Relaxed surfaces of Mo9N36Be4Si14Li7 (Cm)

Miller indices refer to the conventional cell with roughly a = 5.0 Å, b = 8.6 Å, c = 30.6 Å, beta = 93.1°. A slab's termination, or an adsorbate's site, needn't be the most stable one. Unless it was free, the lattice is the bulk crystal's, which may come from another functional.

A (001) slab (4 Be, 7 Li, 9 Mo, 36 N and 14 Si atoms), relaxed in r2SCAN+rVV10 with the first 47 atoms held:
70
Lattice="4.9842 0 0 -2.4921 4.3196 0 0 0 43.4394" pbc="T T F"
N 3.321 0 12.074
N 0.829 1.439 12.08
N 3.321 2.88 12.08
Be 3.324 0 13.785
Si 0.826 1.443 13.82
Si 3.318 2.877 13.82
N 1.62 0 14.409
N -0.817 1.47 14.402
N 1.675 2.85 14.402
Li 0.003 0 15.924
Li 2.494 1.341 15.924
Li 0.002 2.979 15.924
N 3.369 0 17.441
N 0.823 1.469 17.449
N 3.315 2.85 17.449
Si -0.821 1.443 18.025
Si 1.672 2.877 18.025
Be 1.666 0 18.061
N 1.67 0 19.761
N -0.824 1.439 19.757
N 1.668 2.88 19.757
Mo 0.022 0 20.992
Mo 2.492 1.428 20.996
Mo 0 2.891 20.996
N -0.822 1.433 22.25
N 1.67 2.886 22.25
N 1.667 0 22.261
Si -0.816 1.435 23.938
Si 1.677 2.885 23.938
Si 1.659 0 23.951
N 3.319 0 24.543
N 0.846 1.453 24.525
N -1.646 2.867 24.525
Li 2.654 1.339 26.502
Li 0.162 2.98 26.502
N 1.722 0 27.795
N -0.762 1.497 27.787
N 1.73 2.823 27.787
Be 3.409 0 28.407
Si 0.877 1.415 28.368
Si -1.615 2.904 28.368
N 3.381 0 30.1
N 0.882 1.434 30.102
N -1.611 2.886 30.102
Mo 0.027 0 31.326
Mo 2.558 1.42 31.326
Mo 0.065 2.9 31.326
N 0.001 0 7.373
N 2.49 1.441 7.373
N -0.002 2.878 7.373
Si 3.322 0 7.865
Si 0.829 1.44 7.878
Si 3.322 2.88 7.878
N 3.321 0 9.6
N 0.829 1.44 9.613
N 3.321 2.88 9.613
Mo 1.673 0 10.848
Mo 4.145 1.429 10.848
Mo 1.653 2.891 10.848
N 3.381 0 32.564
N 0.881 1.434 32.559
N -1.611 2.886 32.559
Be 3.413 0 34.214
Si 0.873 1.412 34.262
Si -1.619 2.908 34.262
N 1.714 0 34.884
N -0.759 1.506 34.893
N 1.733 2.814 34.893
Li 2.633 1.347 36.034
Li 0.141 2.973 36.034

A (001) slab (4 Be, 7 Li, 9 Mo, 36 N and 14 Si atoms), relaxed in r2SCAN+rVV10 with the first 47 atoms held:
70
Lattice="4.9842 0 0 -2.4921 4.3196 0 0 0 43.4397" pbc="T T F"
Mo 0.027 0 12.113
Mo 2.558 1.42 12.113
Mo 0.065 2.9 12.113
N 3.381 0 13.34
N 0.882 1.434 13.337
N -1.611 2.886 13.337
Be 3.409 0 15.032
Si 0.877 1.415 15.071
Si -1.615 2.904 15.071
N 1.722 0 15.645
N -0.762 1.497 15.652
N 1.73 2.823 15.652
Li 2.654 1.339 16.937
Li 0.162 2.98 16.937
N 3.321 0 18.897
N 0.848 1.453 18.915
N -1.645 2.867 18.915
Si 1.66 0 19.489
Si -0.814 1.435 19.501
Si 1.678 2.885 19.501
N 1.668 0 21.179
N -0.82 1.433 21.189
N 1.672 2.886 21.189
Mo 0.022 0 22.445
Mo 2.495 1.429 22.442
Mo 0.002 2.891 22.442
N 1.671 0 23.681
N -0.822 1.439 23.687
N 1.67 2.88 23.687
Be 1.674 0 25.392
Si -0.825 1.443 25.427
Si 1.667 2.877 25.427
N 4.954 0 26.016
N 2.516 1.47 26.009
N 0.024 2.85 26.009
Li 3.337 0 27.531
Li 0.844 1.341 27.531
Li -1.648 2.979 27.531
N 1.718 0 29.048
N -0.828 1.469 29.056
N 1.664 2.85 29.056
Si 2.513 1.443 29.632
Si 0.021 2.877 29.632
Be 0.015 0 29.668
N 0.02 0 31.368
N 2.51 1.439 31.364
N 0.018 2.88 31.364
Li 2.633 1.347 7.406
Li 0.141 2.973 7.406
N -0.759 1.506 8.546
N 1.733 2.814 8.546
N 1.714 0 8.556
Be 3.413 0 9.225
Si 0.873 1.412 9.177
Si -1.619 2.908 9.177
N 3.381 0 10.876
N 0.881 1.434 10.88
N -1.611 2.886 10.88
Mo 3.355 0 32.588
Mo 0.842 1.428 32.588
Mo -1.65 2.891 32.588
N 0.018 0 33.839
N 2.51 1.44 33.826
N 0.018 2.88 33.826
Si 0.019 0 35.574
Si 2.511 1.44 35.561
Si 0.019 2.88 35.561
N 1.682 0 36.067
N -0.812 1.441 36.066
N 1.68 2.878 36.066

A (021) slab (12 Be, 21 Li, 27 Mo, 108 N and 42 Si atoms), relaxed in r2SCAN+rVV10 with the first 72 atoms held:
210
Lattice="4.9842 0 0 0.8416 31.1207 0 0 0 27.2584" pbc="T T F"
Li 1.004 26.756 11.413
Li 3.336 16.052 11.568
N 0.829 7.316 11.698
N 1.664 17.58 11.653
N 2.571 28.006 11.747
Si 4.211 28.593 11.747
Si 4.152 7.902 11.78
Si 5.005 18.147 11.759
N 4.161 9.576 12.014
N 5.002 19.861 12.003
N 4.215 30.307 12.006
Mo 0.065 0.401 12.162
Mo 2.515 10.829 12.19
Mo 3.334 21.087 12.185
N 3.374 1.611 12.346
N 4.163 12.053 12.362
N 5.004 22.33 12.355
Si 3.369 3.331 12.568
Be 4.166 13.748 12.599
Si 5.01 24.002 12.588
N 1.73 3.895 12.729
N 2.462 14.366 12.686
N 1.687 24.585 12.651
Li 0.162 5.189 12.752
Li 0.845 15.866 12.896
Li 3.496 26.528 13.038
N 3.34 7.132 13.139
N 4.21 17.369 13.107
N 5.063 27.822 13.061
Si 1.678 7.715 13.202
Be 2.507 17.982 13.193
Si 1.719 28.386 13.222
N 1.672 9.387 13.435
N 2.512 19.666 13.429
N 1.723 30.106 13.444
Mo 2.558 0.195 13.628
Mo 4.987 10.628 13.605
Mo 0.863 20.885 13.6
N 0.882 1.409 13.784
N 1.67 11.859 13.788
N 2.508 22.142 13.776
Si 0.877 3.124 14.043
N 4.222 3.711 14.043
Si 1.667 13.582 14.033
Si 2.5 23.815 14.01
N 5.009 14.155 14.14
N 4.161 24.401 14.092
Li 3.336 15.68 14.224
Li 2.654 4.961 14.377
N 0.848 6.935 14.539
N 2.563 27.622 14.544
Si 4.171 7.513 14.639
N 1.664 17.172 14.563
Si 5.005 17.747 14.616
Be 4.251 28.228 14.629
N 4.164 9.185 14.874
N 5.002 19.462 14.853
N 4.223 29.905 14.864
Mo 0.027 -0.002 15.034
Mo 3.334 20.69 15.015
Mo 2.495 10.425 15.052
N 3.381 1.212 15.204
N 4.162 11.659 15.215
N 5.004 21.932 15.193
Be 3.409 2.889 15.439
Si 5.01 23.604 15.429
N 1.722 3.495 15.524
Si 4.159 13.383 15.453
N 2.516 13.964 15.507
N 1.687 24.182 15.529
Li 3.496 26.156 15.691
Li 0.844 15.452 15.846
Li 5.275 16.503 7.258
N 3.276 7.84 7.512
N 1.492 10.198 7.479
N 4.157 18.032 7.466
N 5.134 28.558 7.515
Li 3.382 5.873 7.621
N 2.348 20.396 7.597
Li 4.094 26.923 7.64
N 1.954 30.807 7.604
Si 1.83 8.609 7.728
Si 2.74 18.762 7.762
N 2.279 22.953 7.84
Si 1.638 29.171 7.845
Mo 2.54 0.924 7.935
N 1.102 2.239 7.852
Mo 0.867 21.58 7.938
Mo 5.124 11.552 7.976
N 1.591 12.713 8.086
N 4.115 25.137 8.4
N 4.321 4.509 8.515
N 5 15.045 8.515
Si 2.638 24.423 8.489
Si 0.766 3.665 8.612
Be 1.431 14.256 8.611
Li 3.464 16.437 8.737
N 2.689 28.342 8.834
N 0.823 7.756 8.889
Si 4.153 8.326 8.874
N 1.697 17.967 8.869
Be 5.017 18.518 8.87
Si 4.293 28.933 8.963
N 4.153 10.033 9.097
N 4.973 20.257 9.15
Mo 2.519 11.25 9.237
Mo 3.348 21.489 9.214
N 4.281 30.689 9.154
Mo 0.108 0.788 9.265
N 4.963 22.714 9.449
N 3.436 2.028 9.451
N 4.14 12.467 9.531
Si 4.164 14.226 9.733
Si 4.976 24.448 9.662
Si 3.389 3.765 9.769
N 1.762 4.3 9.801
N 1.654 24.934 9.838
N 2.5 14.756 9.879
Li 0.876 16.262 9.938
Li 0.251 5.657 10.064
N 3.355 7.58 10.294
N 4.148 17.78 10.315
N 5.089 28.253 10.321
Si 1.693 8.107 10.372
Si 2.514 18.348 10.378
Be 1.764 28.759 10.4
N 1.758 30.504 10.542
N 1.672 9.804 10.566
N 2.507 20.08 10.55
Mo 2.561 0.601 10.731
Mo 0.819 21.287 10.725
Mo 4.971 11.028 10.763
N 0.91 1.812 10.874
N 1.676 12.249 10.91
N 2.509 22.508 10.878
Be 0.909 3.465 11.241
Si 1.651 13.972 11.2
Si 2.522 24.196 11.162
N 4.228 4.085 11.255
N 4.99 14.537 11.27
N 4.184 24.74 11.254
N 4.157 17.007 15.92
N 3.338 6.744 15.96
Si 1.677 7.298 16.035
Si 2.523 17.572 16.002
N 5.047 27.448 16.009
Si 1.71 27.975 16.006
N 1.684 8.984 16.316
N 2.51 19.291 16.315
N 1.751 29.705 16.294
Mo 5.003 10.215 16.475
Mo 0.818 20.5 16.478
Mo 3.42 30.924 16.453
N 0.914 1.018 16.63
N 1.682 11.423 16.677
N 2.507 21.714 16.658
Be 1.655 13.174 16.82
Si 2.524 23.41 16.844
Si 0.872 2.8 16.86
N 4.198 3.221 16.928
N 4.966 13.729 16.924
N 4.18 23.966 16.897
Li 2.697 4.606 17.128
Li 3.306 15.253 17.314
N 2.588 27.226 17.33
N 0.857 6.569 17.383
N 1.704 16.842 17.353
Li 1.07 25.866 17.425
Si 4.179 7.04 17.531
Be 5.024 17.317 17.523
Si 4.247 27.761 17.565
N 4.971 19.105 17.73
N 4.168 8.768 17.765
N 4.271 29.516 17.82
Mo 0.928 30.715 17.908
Mo 2.537 9.991 17.971
Mo 3.345 20.304 17.989
N 3.447 0.778 18.146
N 4.165 11.249 18.057
N 4.959 21.554 18.095
N 1.792 3.126 18.297
Si 4.181 13.015 18.294
Si 4.975 23.27 18.344
N 1.655 23.796 18.317
Si 3.438 2.557 18.366
N 2.557 13.545 18.358
Si 2.71 17.337 18.634
Be 1.572 27.754 18.606
N 3.29 6.264 18.737
Si 1.838 7.055 18.725
N 4.144 16.602 18.791
N 5.15 26.994 18.766
N 1.866 29.281 19.103
Mo 0.855 20.072 19.248
Mo 5.073 9.879 19.278
N 2.326 18.848 19.265
Mo 3.133 30.616 19.309
N 1.034 0.767 19.41
Be 0.747 2.449 19.401
N 1.481 8.514 19.406
Si 1.516 12.718 19.358
N 1.669 11.054 19.547
Si 2.653 22.96 19.493
N 5.031 13.352 19.736
N 2.291 21.373 19.721
N 4.104 23.715 19.714
N 4.281 2.946 19.758
Li 4.313 25.721 19.793
Li 3.638 4.676 19.915
Li 4.817 15.254 19.853

A (110) slab (12 Be, 21 Li, 27 Mo, 108 N and 42 Si atoms), relaxed in r2SCAN+rVV10 with the first 70 atoms held:
210
Lattice="4.987 0 0 -0.8248 30.8525 0 0 0 27.2938" pbc="T T F"
N 2.485 27.312 11.611
Si 0.839 27.894 11.603
Mo 0.013 -0.003 11.71
N 0.858 29.626 11.678
N 1.682 1.219 11.791
Si 1.664 2.951 11.877
N 3.31 3.529 11.939
N 1.682 6.792 12.011
Si 3.338 7.377 12.042
N 3.336 9.064 12.113
Mo 0.011 10.318 12.185
N 3.33 11.559 12.231
Si 3.325 13.297 12.311
N -0.015 13.887 12.305
Li 1.583 15.396 12.462
N 3.3 16.922 12.489
Be 0.008 17.533 12.514
N 0.01 19.231 12.596
Mo 1.658 20.465 12.652
N 0.008 21.729 12.709
Si 0.004 23.417 12.781
N 3.326 23.989 12.829
N 0.036 27.254 13.013
Si 3.375 27.828 13.016
Li 1.662 25.957 13.092
N 3.361 29.56 13.109
N 4.186 1.152 13.222
Mo 1.683 30.781 13.192
Si 4.199 2.885 13.29
N 0.86 3.457 13.341
Li 2.486 4.741 13.539
N 4.152 6.725 13.461
Si 0.83 7.299 13.466
N 0.834 8.987 13.551
Mo 2.484 10.248 13.611
N 0.835 11.486 13.669
Be 0.836 13.195 13.751
N 2.531 13.812 13.775
Li 4.247 15.334 13.801
N 0.859 16.846 13.959
Si 2.505 17.431 13.953
N 2.501 19.16 14.032
Mo 4.17 20.399 14.078
N 2.497 21.65 14.152
Si 2.501 23.337 14.236
N 0.834 23.942 14.245
Li -0.658 25.895 14.429
N 2.581 27.181 14.429
Be 0.879 27.798 14.502
N 0.865 29.49 14.556
Mo -0.776 30.715 14.609
N 1.69 1.087 14.67
Be 1.704 2.777 14.772
N 3.406 3.399 14.757
Li 0.166 4.679 14.876
N 1.659 6.641 14.875
Si 3.327 7.244 14.922
N 3.322 8.93 14.995
Mo 0.009 10.182 15.038
N 3.327 11.425 15.107
Si 3.328 13.164 15.183
N -0.016 13.744 15.242
Li 1.668 15.265 15.289
N 3.35 16.79 15.335
Si 0.006 17.364 15.394
N 0.008 19.094 15.469
Mo 1.677 20.327 15.54
N 0.014 21.584 15.583
Si 0.016 23.27 15.668
N 3.347 23.857 15.691
N 3.122 29.717 7.246
N 3.953 1.441 7.326
N -0.047 27.495 7.341
Li 0.501 25.688 7.395
Mo 2.539 0.151 7.454
N 1.046 9.284 7.566
Si 3.452 28.123 7.648
N 0.758 3.71 7.682
N 4.245 6.928 7.81
Si 4.296 2.972 7.878
Si 0.686 7.72 7.928
Mo 2.465 10.619 7.925
N 0.914 11.798 7.861
N 2.628 14.161 8.075
Li 4.171 15.626 8.071
N 2.679 21.918 8.088
Si 1.199 13.416 8.262
N 0.811 17.055 8.266
N 2.64 19.342 8.257
Mo 4.052 20.502 8.374
Be 2.228 17.755 8.456
N 0.908 24.242 8.598
Si 2.335 23.401 8.675
N 2.422 27.376 8.72
Si 0.811 27.989 8.743
Mo 4.953 0.112 8.812
Li -0.064 5.186 8.764
N 0.806 29.748 8.781
N 1.64 1.337 8.873
Si 1.665 3.103 8.977
N 3.303 3.677 9.042
Si 3.341 7.494 9.089
N 1.679 6.955 9.166
N 3.35 9.222 9.187
Mo -0.013 10.455 9.204
Li 1.786 15.613 9.299
N 3.358 11.682 9.374
Be 3.418 13.459 9.387
N 0.096 13.99 9.46
Si -0.004 17.583 9.608
N 3.313 17.051 9.67
Mo 1.663 20.584 9.67
N 0.017 19.357 9.753
N 0.026 21.834 9.764
Si 0.003 23.567 9.86
N 3.318 24.07 9.96
Li 1.9 25.942 10.044
N 0.049 27.423 10.165
N 3.336 29.68 10.201
Mo 2.509 0.058 10.275
N 4.166 1.288 10.306
Be 3.386 27.912 10.259
Be 4.219 3.015 10.516
N 0.902 3.576 10.464
Li 2.67 4.922 10.56
N 4.139 6.885 10.589
Si 0.823 7.432 10.616
N 0.834 9.145 10.651
Mo 2.522 10.38 10.717
N 0.838 11.614 10.771
Si 0.864 13.369 10.898
N 2.498 13.936 10.959
Li 4.157 15.502 10.976
N 0.815 17.018 11.09
Si 2.462 17.561 11.097
N 2.495 19.309 11.141
Mo 4.187 20.533 11.213
N 2.501 21.758 11.244
Si 2.497 23.454 11.374
N 0.843 24.022 11.394
N -0.01 27.151 15.896
Si 3.326 27.687 15.895
N 3.327 29.438 15.998
Mo 1.659 30.649 16.043
N 4.149 1.022 16.112
Si 4.167 2.774 16.174
N 0.835 3.296 16.199
N 4.153 6.622 16.305
Si 0.825 7.171 16.337
N 0.836 8.876 16.457
Mo 2.517 10.107 16.507
N 0.833 11.339 16.58
Si 0.851 13.088 16.588
N 2.489 13.684 16.597
Li 4.063 15.19 16.722
Be 2.475 17.351 16.747
N 0.805 16.736 16.785
N 2.505 19.043 16.961
Mo 4.17 20.27 16.979
N 2.505 21.515 17.06
Si 2.487 23.237 17.079
N 0.825 23.739 17.111
N 2.5 27.087 17.291
Si 0.832 27.534 17.402
Li 3.965 25.692 17.454
N 0.801 29.357 17.527
Mo -0.81 30.584 17.51
N 1.644 0.953 17.615
Si 1.68 2.743 17.642
N 3.358 3.265 17.643
N 1.637 6.559 17.76
Si 3.308 7.052 17.833
Li -0.064 4.675 17.921
N 3.338 8.786 17.914
Mo -0.025 10.027 18.027
N 3.348 11.265 17.983
Be 3.405 13.008 18.107
N 0.085 13.59 18.094
Li 1.772 15.109 18.207
N 3.374 16.623 18.26
Si 0.013 17.223 18.255
N 0.032 18.971 18.365
Mo 1.678 20.206 18.503
N 0.04 21.446 18.506
N 3.359 23.716 18.528
Be 3.519 27.668 18.482
Si 0.035 23.181 18.595
N -0.071 26.923 18.69
Be 4.459 2.561 18.761
N 3.216 29.231 18.837
Mo 1.967 30.542 18.902
N 4.08 0.979 18.951
N 0.866 3.316 19.002
Si 0.616 7.188 19.043
N 4.174 6.357 19.093
Si 1.192 12.87 19.222
Li 2.493 4.368 19.259
Mo 2.454 10.039 19.312
Si 2.333 17.329 19.396
N 0.904 11.236 19.497
N 2.6 13.642 19.46
Li 4.122 14.904 19.522
N 1.01 8.701 19.563
N 0.882 16.566 19.557
Mo 4.149 20.127 19.813
Si 2.358 22.995 19.765
Li 0.768 25.742 19.807
N 2.676 18.866 19.938
N 0.901 23.74 19.931
N 2.725 21.43 20.14
